Relaxed structures from a DFT study of interstitial N inside the layer in free-standing monolayer WSi2N4

They can include metastable forms and reference structures, such as a clean host or a free molecule. Learned potentials proposed many of the starting structures, and made any amorphous part.

A slab (N145Si72W36, charge -1), relaxed in r2SCAN+rVV10:
253
Lattice="17.354 0 0 -8.677 15.029 0 0 0 23" pbc="T T F"
N 1.522 0.945 7.875
N 15.832 0.945 7.875
N 0 3.492 7.865
N 7.238 0.848 8.121
N 10.116 0.848 8.121
N 4.367 0.858 8.105
N 12.988 0.858 8.106
N 2.915 3.401 8.068
N 5.796 3.36 8.112
N 8.677 3.355 8.12
N 11.558 3.36 8.112
N 14.439 3.401 8.068
N -1.458 5.913 8.082
N 1.458 5.913 8.082
N 4.353 5.884 8.109
N 7.236 5.87 8.124
N 10.118 5.87 8.124
N 13.001 5.884 8.109
N -2.908 8.396 8.119
N 0 8.396 8.109
N 2.908 8.396 8.119
N 5.797 8.387 8.136
N 8.677 8.385 8.145
N 11.557 8.387 8.136
N -4.363 10.904 8.147
N -1.453 10.886 8.127
N 1.454 10.886 8.127
N 4.363 10.904 8.147
N -2.902 13.383 8.134
N 0 13.377 8.127
N 2.902 13.383 8.134
N 7.241 10.903 8.169
N 10.113 10.903 8.169
N -5.837 13.443 8.198
N 5.837 13.443 8.199
N 8.677 13.424 8.202
Si 0 1.78 8.267
Si 2.906 1.716 8.521
Si 14.448 1.716 8.521
Si -1.446 4.227 8.521
Si 1.446 4.227 8.521
Si 5.794 1.686 8.611
Si 8.677 1.682 8.619
Si 11.56 1.686 8.611
Si 4.351 4.209 8.593
Si 7.235 4.195 8.615
Si 10.119 4.195 8.615
Si 13.003 4.209 8.593
Si -2.904 6.722 8.6
Si 0 6.722 8.585
Si 2.904 6.722 8.6
Si 5.794 6.714 8.62
Si 8.677 6.71 8.628
Si 11.56 6.714 8.62
Si -4.354 9.23 8.628
Si -1.452 9.217 8.614
Si 1.452 9.217 8.614
Si 4.354 9.23 8.628
Si 7.237 9.231 8.646
Si 10.117 9.231 8.646
Si -2.905 11.719 8.631
Si 0 11.71 8.623
Si 2.905 11.719 8.631
Si -4.364 14.222 8.628
Si -1.451 14.208 8.622
Si 1.451 14.208 8.622
Si 4.364 14.222 8.628
Si -5.811 11.769 8.657
Si 5.811 11.77 8.657
Si 8.677 11.764 8.67
Si -7.328 14.396 8.748
Si 7.328 14.396 8.748
N 0 0.491 9.759
N 0 1.924 10.003
N 2.889 1.636 10.284
N 14.465 1.636 10.285
N 5.794 1.665 10.345
N 11.56 1.665 10.345
N -1.446 4.185 10.271
N 1.446 4.185 10.271
N 4.345 4.175 10.325
N 7.233 4.177 10.348
N 10.121 4.177 10.348
N 13.009 4.175 10.325
N -2.896 6.687 10.333
N 0 6.69 10.32
N 2.896 6.687 10.333
N -1.446 9.189 10.348
N 1.446 9.189 10.348
N 8.677 1.671 10.352
N 5.787 6.683 10.353
N 8.677 6.682 10.361
N 11.567 6.683 10.353
N -4.336 9.184 10.363
N 4.336 9.184 10.363
N 7.229 9.18 10.38
N 10.125 9.18 10.38
N -5.771 11.661 10.398
N -2.888 11.687 10.367
N 0 11.69 10.358
N 2.888 11.687 10.367
N 5.771 11.661 10.398
N 8.677 11.663 10.414
N -4.321 14.184 10.37
N -1.443 14.192 10.358
N 1.443 14.192 10.358
N 4.321 14.184 10.37
N -7.135 14.021 10.461
N 7.136 14.021 10.462
W 1.444 2.485 11.506
W 15.909 2.485 11.506
W 0 4.997 11.543
W 4.33 2.492 11.568
W 7.23 2.504 11.599
W 10.124 2.504 11.599
W 13.024 2.492 11.568
W -2.885 4.998 11.559
W 2.885 4.998 11.559
W 5.781 5.003 11.592
W 8.677 5.006 11.603
W 11.573 5.003 11.592
W -4.333 7.504 11.601
W -1.444 7.508 11.584
W 1.444 7.508 11.584
W 4.333 7.504 11.601
W 7.228 7.504 11.616
W 10.126 7.504 11.616
W -5.771 9.994 11.633
W -2.886 10.011 11.612
W 0 10.014 11.603
W 2.886 10.011 11.612
W 5.771 9.994 11.633
W 8.677 9.992 11.643
W -4.323 12.508 11.632
W -1.442 12.519 11.613
W 1.442 12.519 11.613
W 4.323 12.508 11.632
W 8.677 14.842 11.632
W -5.768 14.999 11.614
W -2.886 15.024 11.609
W 0 15.027 11.607
W 2.886 15.024 11.609
W 5.768 14.999 11.614
W 7.197 12.449 11.678
W 10.157 12.449 11.678
N 0 1.602 12.748
N 2.875 1.67 12.81
N 5.777 1.672 12.843
N 11.578 1.672 12.843
N 14.479 1.67 12.81
N -1.434 4.146 12.788
N 1.434 4.146 12.788
N 4.324 4.161 12.823
N 7.226 4.17 12.849
N 10.128 4.17 12.849
N 13.03 4.161 12.823
N -2.882 6.657 12.832
N 0 6.656 12.82
N 2.882 6.657 12.832
N 8.677 1.671 12.852
N 5.776 6.663 12.854
N 8.677 6.666 12.863
N 11.578 6.663 12.854
N -4.321 9.16 12.87
N -1.44 9.168 12.852
N 1.44 9.168 12.852
N 4.321 9.16 12.87
N 7.222 9.156 12.884
N 10.132 9.156 12.884
N -5.747 11.645 12.908
N 5.747 11.645 12.908
N 8.677 11.633 12.919
N -2.876 11.675 12.874
N 0 11.68 12.863
N 2.876 11.675 12.874
N -7.184 14.14 12.905
N 7.184 14.14 12.906
N -4.322 14.188 12.874
N -1.441 14.191 12.862
N 1.441 14.191 12.862
N 4.323 14.188 12.874
Si 0 1.637 14.491
Si 2.884 1.655 14.543
Si 14.47 1.655 14.543
Si -1.441 4.146 14.522
Si 1.441 4.146 14.522
Si 5.779 1.661 14.573
Si 8.677 1.663 14.582
Si 11.576 1.661 14.573
Si 4.33 4.158 14.556
Si 7.227 4.164 14.58
Si 10.127 4.164 14.58
Si 13.024 4.158 14.556
Si -2.885 6.654 14.564
Si 0 6.651 14.552
Si 2.885 6.654 14.564
Si 5.778 6.662 14.585
Si 8.677 6.665 14.594
Si 11.576 6.662 14.585
Si -4.327 9.16 14.601
Si -1.441 9.16 14.584
Si 1.441 9.16 14.584
Si 4.327 9.16 14.601
Si 7.225 9.163 14.614
Si 10.129 9.163 14.614
Si -5.771 11.663 14.636
Si -2.884 11.67 14.605
Si 0 11.672 14.594
Si 2.884 11.67 14.605
Si 5.771 11.663 14.636
Si 8.677 11.66 14.641
Si -7.224 14.166 14.622
Si -4.336 14.178 14.603
Si -1.445 14.183 14.591
Si 1.445 14.183 14.592
Si 4.336 14.178 14.603
Si 7.224 14.166 14.622
N 0 3.304 15.003
N 2.884 3.323 15.043
N 14.47 3.323 15.043
N -1.441 5.809 15.044
N 1.441 5.809 15.044
N 1.44 0.824 15.052
N 4.33 0.829 15.07
N 7.227 0.829 15.081
N 10.127 0.829 15.081
N 13.025 0.829 15.071
N 15.914 0.824 15.052
N 5.777 3.331 15.07
N 8.677 3.333 15.08
N 11.577 3.331 15.07
N 4.33 5.823 15.068
N 7.227 5.831 15.087
N 10.127 5.831 15.087
N 13.024 5.823 15.068
N -2.881 8.317 15.084
N 0 8.315 15.073
N 2.881 8.317 15.084
N 5.774 8.326 15.101
N 8.677 8.33 15.108
N 11.58 8.326 15.101
N -4.319 10.825 15.121
N -1.439 10.829 15.096
N 1.439 10.829 15.096
N 4.319 10.825 15.121
N 7.221 10.828 15.135
N 10.133 10.828 15.135
N -5.77 13.337 15.132
N -2.885 13.344 15.101
N 0 13.346 15.093
N 2.886 13.344 15.101
N 5.77 13.337 15.132
N 8.677 13.336 15.131

A slab (N145Si72W36, charge -1), relaxed in HSE06:
253
Lattice="17.3367 0 0 -8.6683 15.014 0 0 0 23" pbc="T T F"
N 1.568 0.905 7.908
N 15.77 0.905 7.909
N 8.669 13.204 7.908
N 4.376 0.834 8.133
N 7.234 0.833 8.142
N 10.103 0.833 8.142
N 12.961 0.834 8.133
N 0 3.328 8.129
N 5.787 3.341 8.146
N 8.668 3.337 8.148
N 11.55 3.341 8.146
N 2.91 3.372 8.133
N 14.427 3.373 8.133
N -1.444 5.843 8.137
N 1.444 5.843 8.137
N 4.339 5.848 8.143
N 7.224 5.838 8.148
N 10.112 5.838 8.148
N 12.998 5.848 8.142
N -2.887 8.342 8.139
N 0 8.343 8.139
N 2.888 8.342 8.139
N 5.773 8.333 8.143
N 8.668 8.332 8.146
N 11.564 8.333 8.142
N -4.33 10.842 8.137
N -1.443 10.843 8.138
N 1.443 10.842 8.139
N 4.33 10.842 8.137
N 7.203 10.808 8.133
N 10.134 10.808 8.132
N -2.886 13.343 8.137
N 0 13.344 8.139
N 2.886 13.343 8.137
N -5.786 13.35 8.129
N 5.787 13.35 8.13
Si 0 1.554 8.589
Si 2.908 1.679 8.554
Si 5.79 1.668 8.636
Si 8.668 1.668 8.642
Si 11.547 1.668 8.636
Si 14.429 1.679 8.554
Si -1.433 4.156 8.613
Si 1.434 4.156 8.614
Si 4.339 4.181 8.636
Si 7.225 4.172 8.643
Si 10.112 4.172 8.643
Si 12.998 4.181 8.636
Si -2.886 6.672 8.633
Si 0 6.671 8.63
Si 2.886 6.672 8.633
Si 5.778 6.673 8.642
Si 8.668 6.671 8.643
Si 11.559 6.673 8.642
Si -4.333 9.178 8.633
Si -1.444 9.176 8.634
Si 1.444 9.176 8.634
Si 4.333 9.178 8.633
Si 7.217 9.166 8.636
Si 10.12 9.166 8.636
Si -5.786 11.695 8.614
Si -2.891 11.679 8.63
Si 0 11.677 8.634
Si 2.891 11.679 8.63
Si 5.786 11.695 8.614
Si 8.669 11.657 8.554
Si -7.322 14.237 8.589
Si -4.352 14.177 8.613
Si -1.447 14.178 8.633
Si 1.447 14.178 8.633
Si 4.352 14.177 8.614
Si 7.323 14.237 8.59
N 0.001 0 9.371
N 2.893 1.67 10.331
N 14.444 1.67 10.331
N 8.668 11.674 10.331
N 5.792 1.673 10.37
N 8.668 1.671 10.375
N 11.544 1.673 10.371
N 0 1.913 10.381
N -1.457 4.203 10.362
N 1.458 4.203 10.362
N 4.345 4.18 10.371
N 7.227 4.173 10.377
N 10.11 4.173 10.377
N 12.992 4.18 10.37
N -2.892 6.68 10.369
N 0 6.684 10.367
N 2.892 6.68 10.369
N 5.782 6.672 10.376
N 8.668 6.669 10.377
N 11.555 6.672 10.375
N -4.329 9.17 10.369
N -1.443 9.176 10.369
N 1.443 9.176 10.369
N 4.329 9.169 10.369
N 7.221 9.161 10.371
N 10.116 9.162 10.37
N -5.758 11.651 10.362
N -2.88 11.672 10.367
N 0 11.676 10.369
N 2.88 11.672 10.367
N 5.758 11.651 10.362
N -7.012 14.058 10.381
N 7.012 14.058 10.381
N -4.3 14.175 10.362
N -1.437 14.179 10.369
N 1.437 14.179 10.369
N 4.3 14.175 10.362
W 0 0 11.43
W 5.793 0.001 11.608
W 8.668 0 11.614
W 11.543 0.001 11.608
W -1.451 2.548 11.593
W 1.452 2.547 11.593
W 4.336 2.504 11.597
W 7.226 2.505 11.617
W 10.111 2.505 11.617
W 13.001 2.504 11.597
W -2.898 5.017 11.608
W 0 5.023 11.608
W 2.898 5.017 11.608
W 5.782 5.006 11.617
W 8.668 5.005 11.62
W 11.555 5.006 11.617
W -4.334 7.507 11.614
W -1.445 7.511 11.612
W 1.445 7.511 11.612
W 4.334 7.507 11.614
W 7.225 7.504 11.617
W 10.112 7.504 11.617
W -5.773 9.996 11.608
W -2.886 10.007 11.612
W 0 10.009 11.613
W 2.886 10.007 11.612
W 5.773 9.996 11.609
W 8.668 10.007 11.597
W -7.188 12.483 11.593
W -4.318 12.502 11.608
W -1.441 12.51 11.612
W 1.441 12.509 11.612
W 4.318 12.502 11.608
W 7.188 12.483 11.593
W -5.736 14.997 11.593
W 5.737 14.997 11.593
N 0 1.666 12.782
N 2.888 1.667 12.826
N 14.448 1.668 12.826
N -1.454 4.187 12.849
N 1.454 4.186 12.849
N -5.77 11.662 12.849
N 5.77 11.662 12.849
N 8.668 11.679 12.825
N -7.226 14.181 12.782
N -4.316 14.18 12.849
N 4.316 14.18 12.849
N 7.226 14.181 12.782
N 5.779 1.671 12.851
N 8.668 1.668 12.859
N 11.558 1.671 12.851
N 4.336 4.169 12.851
N 7.224 4.171 12.862
N 10.113 4.171 12.861
N 13.001 4.169 12.851
N -2.89 6.678 12.857
N 0 6.681 12.857
N 2.89 6.678 12.857
N 5.779 6.673 12.859
N 8.669 6.672 12.862
N 11.558 6.673 12.859
N -4.33 9.173 12.857
N -1.443 9.176 12.857
N 1.443 9.176 12.857
N 4.331 9.173 12.857
N 7.226 9.174 12.851
N 10.111 9.174 12.851
N -2.882 11.674 12.857
N 0 11.676 12.857
N 2.883 11.674 12.857
N -1.44 14.178 12.857
N 1.441 14.178 12.857
Si 0 1.664 14.523
Si -7.227 14.182 14.523
Si 7.228 14.182 14.523
Si 2.889 1.668 14.554
Si 5.778 1.669 14.58
Si 8.668 1.668 14.588
Si 11.559 1.669 14.58
Si 14.448 1.668 14.554
Si -1.447 4.171 14.576
Si 1.448 4.171 14.575
Si 4.334 4.169 14.58
Si 7.224 4.171 14.59
Si 10.113 4.171 14.59
Si 13.002 4.169 14.58
Si -2.889 6.673 14.586
Si 0 6.673 14.586
Si 2.889 6.673 14.586
Si 5.779 6.673 14.588
Si 8.669 6.673 14.59
Si 11.558 6.673 14.588
Si -4.334 9.176 14.586
Si -1.444 9.175 14.587
Si 1.445 9.175 14.587
Si 4.334 9.176 14.586
Si 7.225 9.176 14.58
Si 10.112 9.176 14.58
Si -5.78 11.675 14.575
Si -2.889 11.677 14.586
Si 0 11.677 14.587
Si 2.889 11.677 14.586
Si 5.78 11.675 14.576
Si 8.668 11.679 14.554
Si -4.332 14.182 14.575
Si -1.445 14.18 14.586
Si 1.445 14.18 14.586
Si 4.333 14.182 14.576
N 1.439 0.831 15.033
N 15.897 0.831 15.033
N 0 3.325 15.047
N -5.789 13.352 15.047
N 5.789 13.352 15.047
N 8.668 13.352 15.033
N 4.329 0.836 15.073
N 7.222 0.834 15.086
N 10.115 0.834 15.086
N 13.008 0.836 15.074
N 2.889 3.331 15.073
N 5.778 3.336 15.087
N 8.668 3.336 15.092
N 11.559 3.336 15.087
N 14.448 3.331 15.074
N -1.444 5.837 15.087
N 1.444 5.836 15.087
N 4.333 5.837 15.086
N 7.223 5.839 15.092
N 10.114 5.839 15.092
N 13.004 5.837 15.086
N -2.889 8.341 15.089
N 0 8.341 15.09
N 2.889 8.341 15.089
N 5.78 8.343 15.086
N 8.669 8.343 15.087
N 11.557 8.343 15.086
N -4.336 10.845 15.087
N -1.445 10.844 15.09
N 1.445 10.844 15.09
N 4.336 10.845 15.087
N 7.228 10.847 15.073
N 10.109 10.847 15.073
N -2.892 13.346 15.087
N 0 13.346 15.089
N 2.892 13.346 15.087

A slab (N145Si72W36, charge -2, net moment 1 μB), relaxed in r2SCAN+rVV10:
253
Lattice="17.354 0 0 -8.677 15.029 0 0 0 23" pbc="T T F"
N 1.579 0.912 7.888
N 15.775 0.912 7.889
N 8.677 13.206 7.888
N 4.384 0.835 8.124
N 7.242 0.834 8.136
N 10.112 0.834 8.136
N 12.97 0.835 8.124
N 0 3.339 8.108
N 5.793 3.345 8.141
N 8.677 3.341 8.142
N 11.561 3.345 8.141
N 2.915 3.38 8.124
N 14.439 3.38 8.124
N 7.232 5.844 8.142
N 10.122 5.844 8.142
N -1.446 5.852 8.128
N 1.446 5.852 8.128
N 4.343 5.855 8.136
N 13.011 5.855 8.136
N 5.778 8.34 8.136
N 8.677 8.34 8.141
N 11.576 8.34 8.136
N -2.89 8.351 8.132
N 0 8.352 8.131
N 2.89 8.351 8.132
N 7.208 10.815 8.124
N 10.146 10.815 8.124
N -4.332 10.851 8.128
N -1.444 10.853 8.131
N 1.443 10.853 8.131
N 4.332 10.851 8.128
N -5.786 13.36 8.107
N -2.886 13.355 8.128
N 0 13.356 8.132
N 2.886 13.355 8.128
N 5.786 13.36 8.108
Si 2.912 1.681 8.55
Si 14.442 1.681 8.55
Si 8.677 11.667 8.55
Si 0 1.554 8.587
Si 5.796 1.668 8.636
Si 8.677 1.668 8.641
Si 11.558 1.668 8.636
Si -1.433 4.16 8.61
Si 1.433 4.16 8.61
Si 4.342 4.185 8.636
Si 7.232 4.175 8.643
Si 10.122 4.175 8.643
Si 13.011 4.185 8.636
Si -2.889 6.679 8.631
Si 0 6.677 8.628
Si 2.888 6.679 8.631
Si 5.783 6.68 8.641
Si 8.677 6.678 8.643
Si 11.571 6.68 8.641
Si -4.337 9.188 8.631
Si -1.445 9.185 8.632
Si 1.445 9.185 8.632
Si 4.337 9.188 8.631
Si 7.224 9.176 8.636
Si 10.13 9.176 8.636
Si -5.791 11.708 8.61
Si -2.894 11.69 8.628
Si 0 11.688 8.632
Si 2.894 11.69 8.628
Si 5.791 11.708 8.61
Si -4.358 14.19 8.61
Si -1.449 14.191 8.631
Si 1.448 14.191 8.631
Si 4.358 14.19 8.61
Si -7.331 14.252 8.587
Si 7.331 14.252 8.587
N 0 0 9.339
N 2.901 1.675 10.325
N 14.452 1.675 10.325
N 8.677 11.679 10.325
N 5.8 1.674 10.368
N 8.677 1.673 10.373
N 11.554 1.674 10.368
N 0 1.926 10.368
N -1.459 4.208 10.356
N 1.459 4.208 10.356
N 4.35 4.186 10.368
N 7.235 4.177 10.375
N 10.119 4.177 10.375
N 13.004 4.186 10.368
N -2.895 6.688 10.366
N 0 6.691 10.364
N 2.895 6.688 10.366
N 5.787 6.678 10.373
N 8.677 6.675 10.375
N 11.567 6.678 10.373
N -4.333 9.178 10.366
N -1.444 9.185 10.366
N 1.444 9.185 10.366
N 4.333 9.178 10.366
N 7.226 9.169 10.368
N 10.127 9.169 10.368
N -5.762 11.662 10.356
N -2.882 11.683 10.363
N 0 11.687 10.366
N 2.882 11.683 10.364
N 5.762 11.662 10.356
N -7.01 14.066 10.368
N 7.01 14.066 10.369
N -4.304 14.188 10.356
N -1.438 14.192 10.366
N 1.438 14.192 10.366
N 4.303 14.188 10.356
W 0 0 11.426
W 5.797 -0.001 11.614
W 8.677 -0.001 11.621
W 11.557 -0.001 11.614
W -1.458 2.543 11.596
W 1.458 2.543 11.596
W 4.342 2.507 11.604
W 7.233 2.507 11.624
W 10.12 2.507 11.624
W 13.012 2.507 11.604
W -2.898 5.021 11.614
W 0 5.026 11.613
W 2.898 5.021 11.614
W 5.788 5.011 11.624
W 8.677 5.01 11.627
W 11.566 5.011 11.624
W -4.338 7.515 11.621
W -1.446 7.519 11.618
W 1.446 7.519 11.618
W 4.338 7.515 11.621
W 7.231 7.511 11.624
W 10.123 7.511 11.624
W -5.778 10.009 11.614
W -2.888 10.017 11.618
W 0 10.019 11.619
W 2.888 10.017 11.618
W 5.778 10.009 11.614
W 8.677 10.015 11.604
W -7.204 12.495 11.596
W -4.324 12.516 11.613
W -1.442 12.522 11.618
W 1.442 12.522 11.618
W 4.324 12.516 11.613
W 7.204 12.495 11.596
W -5.746 15.02 11.596
W 5.746 15.02 11.596
N 0 1.648 12.796
N 2.901 1.675 12.845
N 14.453 1.675 12.845
N 8.677 11.679 12.845
N -7.25 14.205 12.796
N 7.25 14.205 12.796
N 5.787 1.671 12.867
N 8.677 1.669 12.875
N 11.567 1.671 12.867
N -1.454 4.189 12.863
N 1.454 4.189 12.863
N 4.341 4.176 12.867
N 7.232 4.175 12.877
N 10.122 4.175 12.878
N 13.013 4.176 12.867
N -2.892 6.685 12.872
N 0 6.688 12.872
N 2.892 6.685 12.872
N 5.784 6.68 12.875
N 8.677 6.679 12.877
N 11.57 6.68 12.875
N -4.334 9.182 12.872
N -1.445 9.185 12.873
N 1.444 9.185 12.873
N 4.334 9.182 12.872
N 7.231 9.182 12.867
N 10.123 9.182 12.867
N -5.777 11.675 12.863
N -2.885 11.685 12.872
N 0 11.687 12.873
N 2.885 11.685 12.872
N 5.777 11.675 12.863
N -4.323 14.194 12.863
N -1.442 14.191 12.872
N 1.442 14.191 12.872
N 4.322 14.194 12.863
Si 0 1.658 14.526
Si -7.241 14.2 14.526
Si 7.241 14.2 14.526
Si 2.891 1.669 14.568
Si 5.782 1.669 14.593
Si 8.677 1.669 14.602
Si 11.572 1.669 14.594
Si 14.463 1.669 14.568
Si -1.447 4.172 14.586
Si 1.447 4.172 14.586
Si 4.337 4.173 14.593
Si 7.23 4.174 14.604
Si 10.124 4.174 14.604
Si 13.017 4.173 14.593
Si -2.891 6.679 14.6
Si 0 6.678 14.599
Si 2.891 6.679 14.6
Si 5.784 6.68 14.602
Si 8.677 6.681 14.604
Si 11.57 6.68 14.602
Si -4.339 9.186 14.6
Si -1.446 9.185 14.601
Si 1.446 9.184 14.601
Si 4.338 9.186 14.6
Si 7.232 9.187 14.593
Si 10.122 9.187 14.593
Si -5.788 11.69 14.586
Si -2.893 11.69 14.599
Si 0 11.689 14.601
Si 2.893 11.69 14.599
Si 5.787 11.69 14.586
Si 8.677 11.691 14.568
Si -4.341 14.196 14.586
Si -1.448 14.193 14.6
Si 1.447 14.193 14.6
Si 4.341 14.196 14.586
N 1.443 0.833 15.056
N 4.335 0.836 15.096
N 7.229 0.835 15.106
N 10.125 0.835 15.106
N 13.019 0.836 15.096
N 15.911 0.833 15.056
N 0 3.325 15.064
N 2.891 3.337 15.096
N 5.783 3.339 15.106
N 8.677 3.339 15.112
N 11.571 3.339 15.106
N 14.463 3.337 15.096
N -1.445 5.842 15.106
N 1.445 5.842 15.106
N 4.337 5.843 15.106
N 7.23 5.845 15.112
N 10.124 5.845 15.112
N 13.017 5.843 15.106
N -2.892 8.35 15.109
N 0 8.349 15.109
N 2.892 8.35 15.109
N 5.785 8.351 15.106
N 8.677 8.351 15.106
N 11.569 8.351 15.106
N -4.34 10.857 15.106
N -1.446 10.854 15.109
N 1.446 10.854 15.109
N 4.34 10.857 15.106
N 7.233 10.857 15.095
N 10.121 10.857 15.095
N -5.798 13.367 15.064
N -2.895 13.359 15.106
N 0 13.359 15.109
N 2.895 13.359 15.106
N 5.797 13.367 15.064
N 8.677 13.362 15.056

A slab (N145Si72W36, charge -2, net moment 1 μB), relaxed in HSE06:
253
Lattice="17.3367 0 0 -8.6683 15.014 0 0 0 23" pbc="T T F"
N 1.578 0.911 7.898
N 15.759 0.911 7.898
N 8.668 13.192 7.897
N 4.38 0.834 8.132
N 7.235 0.833 8.144
N 10.102 0.833 8.144
N 12.957 0.834 8.132
N 0 3.334 8.116
N 5.787 3.341 8.149
N 11.549 3.341 8.149
N 2.912 3.376 8.132
N 14.425 3.376 8.132
N -1.445 5.846 8.137
N 1.445 5.846 8.137
N 4.339 5.849 8.144
N 12.998 5.849 8.144
N -2.887 8.342 8.14
N 0 8.344 8.139
N 2.887 8.342 8.14
N 5.772 8.332 8.144
N 8.668 8.331 8.149
N 11.564 8.332 8.144
N -4.328 10.84 8.137
N -1.442 10.842 8.139
N 1.442 10.842 8.139
N 4.328 10.84 8.137
N 7.2 10.804 8.132
N 10.136 10.804 8.132
N -5.781 13.347 8.116
N -2.883 13.342 8.137
N 0 13.343 8.14
N 2.883 13.342 8.137
N 5.781 13.347 8.116
N 8.668 3.337 8.15
N 7.224 5.838 8.15
N 10.112 5.838 8.15
Si 0 1.552 8.593
Si 2.909 1.679 8.559
Si 5.79 1.666 8.645
Si 8.668 1.667 8.65
Si 11.547 1.666 8.645
Si 14.428 1.679 8.559
Si -1.431 4.155 8.619
Si 1.431 4.155 8.619
Si 4.338 4.181 8.645
Si 12.999 4.181 8.645
Si -2.885 6.672 8.64
Si 0 6.67 8.636
Si 2.885 6.672 8.64
Si 5.778 6.674 8.65
Si 11.559 6.674 8.65
Si -4.333 9.179 8.64
Si -1.444 9.176 8.64
Si 1.444 9.176 8.64
Si 4.333 9.179 8.64
Si 7.216 9.167 8.645
Si 10.12 9.166 8.645
Si -5.786 11.697 8.619
Si -2.892 11.679 8.636
Si 0 11.677 8.64
Si 2.892 11.679 8.636
Si 5.786 11.697 8.619
Si 8.668 11.655 8.559
Si -7.324 14.238 8.593
Si -4.354 14.176 8.619
Si -1.447 14.177 8.64
Si 1.447 14.177 8.64
Si 4.355 14.176 8.619
Si 7.325 14.238 8.593
Si 7.225 4.171 8.652
Si 10.112 4.171 8.652
Si 8.668 6.672 8.652
N 0 0 9.345
N 2.9 1.674 10.333
N 14.437 1.674 10.334
N 8.668 11.666 10.333
N 5.795 1.672 10.376
N 8.668 1.671 10.381
N 11.542 1.672 10.376
N 0 1.919 10.375
N -1.457 4.203 10.364
N 1.457 4.203 10.364
N 4.346 4.182 10.376
N 7.228 4.173 10.383
N 10.109 4.173 10.383
N 12.991 4.182 10.376
N -2.892 6.681 10.374
N 0 6.685 10.372
N 2.892 6.681 10.374
N 5.781 6.671 10.381
N 8.668 6.668 10.383
N 11.555 6.671 10.381
N -4.328 9.169 10.373
N -1.443 9.176 10.374
N 1.443 9.176 10.374
N 4.329 9.169 10.374
N 7.219 9.159 10.376
N 10.117 9.159 10.376
N -5.757 11.651 10.364
N -2.879 11.672 10.372
N 0 11.676 10.374
N 2.879 11.672 10.372
N 5.757 11.651 10.364
N -7.006 14.054 10.375
N 7.006 14.055 10.375
N -4.3 14.174 10.364
N -1.436 14.178 10.374
N 1.437 14.178 10.374
N 4.3 14.174 10.364
W 0 0 11.42
W 5.792 -0.001 11.614
W 8.668 -0.001 11.62
W 11.545 -0.001 11.614
W -1.457 2.54 11.595
W 1.457 2.54 11.595
W 4.338 2.505 11.603
W 7.226 2.504 11.623
W 10.11 2.504 11.623
W 12.998 2.505 11.603
W -2.895 5.016 11.614
W 0 5.021 11.612
W 2.895 5.016 11.614
W 5.782 5.006 11.623
W 8.668 5.005 11.626
W 11.555 5.006 11.623
W -4.333 7.507 11.62
W -1.445 7.511 11.617
W 1.445 7.511 11.617
W 4.334 7.507 11.62
W 7.224 7.504 11.623
W 10.113 7.504 11.623
W -5.772 9.999 11.614
W -2.886 10.007 11.617
W 0 10.009 11.618
W 2.886 10.007 11.617
W 5.772 9.999 11.614
W 8.668 10.005 11.603
W -7.197 12.482 11.595
W -4.32 12.504 11.612
W -1.441 12.509 11.617
W 1.441 12.509 11.617
W 4.32 12.504 11.612
W 7.197 12.482 11.595
W -5.74 15.006 11.595
W 5.74 15.006 11.595
N 0 1.645 12.785
N 2.899 1.674 12.835
N 14.438 1.674 12.836
N 8.668 11.667 12.835
N -7.243 14.191 12.785
N 7.243 14.191 12.785
N 5.781 1.67 12.858
N 8.668 1.668 12.866
N 11.556 1.67 12.858
N -1.453 4.184 12.854
N 1.453 4.184 12.854
N 4.337 4.172 12.858
N 7.224 4.171 12.868
N 10.112 4.171 12.868
N 13 4.172 12.858
N -2.889 6.678 12.863
N 0 6.681 12.862
N 2.889 6.678 12.863
N 5.779 6.673 12.866
N 8.668 6.672 12.868
N 11.558 6.673 12.866
N -4.33 9.173 12.863
N -1.443 9.176 12.863
N 1.443 9.176 12.864
N 4.33 9.173 12.863
N 7.224 9.173 12.858
N 10.113 9.173 12.858
N -5.771 11.664 12.854
N -2.882 11.673 12.862
N 0 11.676 12.864
N 2.882 11.673 12.863
N 5.771 11.664 12.854
N -4.318 14.18 12.854
N -1.44 14.177 12.863
N 1.44 14.177 12.863
N 4.318 14.18 12.854
Si 0 1.656 14.514
Si -7.234 14.186 14.514
Si 7.234 14.186 14.514
Si 2.888 1.667 14.558
Si 5.776 1.668 14.584
Si 8.668 1.667 14.592
Si 11.56 1.668 14.584
Si 14.449 1.667 14.558
Si -1.445 4.168 14.576
Si 1.445 4.168 14.576
Si 4.332 4.169 14.584
Si 7.223 4.17 14.595
Si 10.114 4.17 14.595
Si 13.004 4.169 14.584
Si -2.888 6.672 14.59
Si 0 6.672 14.589
Si 2.888 6.672 14.59
Si 5.778 6.673 14.592
Si 8.668 6.674 14.595
Si 11.559 6.673 14.592
Si -4.334 9.177 14.59
Si -1.444 9.175 14.591
Si 1.444 9.175 14.591
Si 4.334 9.177 14.59
Si 7.224 9.178 14.584
Si 10.112 9.178 14.583
Si -5.782 11.678 14.576
Si -2.891 11.678 14.589
Si 0 11.677 14.591
Si 2.891 11.678 14.589
Si 5.782 11.678 14.576
Si 8.668 11.679 14.558
Si -4.336 14.182 14.576
Si -1.446 14.179 14.59
Si 1.446 14.179 14.59
Si 4.336 14.182 14.576
N 1.442 0.832 15.046
N 15.895 0.832 15.046
N 8.668 13.349 15.046
N 4.331 0.835 15.086
N 7.222 0.834 15.097
N 10.115 0.834 15.097
N 13.006 0.835 15.086
N 0 3.321 15.054
N 2.889 3.333 15.086
N 5.777 3.336 15.097
N 8.668 3.336 15.103
N 11.559 3.336 15.097
N 14.448 3.333 15.086
N -1.444 5.836 15.096
N 1.444 5.836 15.096
N 4.333 5.838 15.097
N 7.223 5.839 15.103
N 10.114 5.839 15.103
N 13.004 5.838 15.097
N -2.889 8.341 15.099
N 0 8.341 15.1
N 2.889 8.341 15.099
N 5.779 8.343 15.097
N 8.668 8.343 15.097
N 11.557 8.343 15.097
N -4.336 10.846 15.096
N -1.445 10.844 15.1
N 1.445 10.844 15.1
N 4.336 10.846 15.097
N 7.226 10.846 15.086
N 10.111 10.846 15.086
N -2.893 13.346 15.096
N 0 13.345 15.1
N 2.893 13.346 15.097
N -5.792 13.353 15.054
N 5.792 13.353 15.054
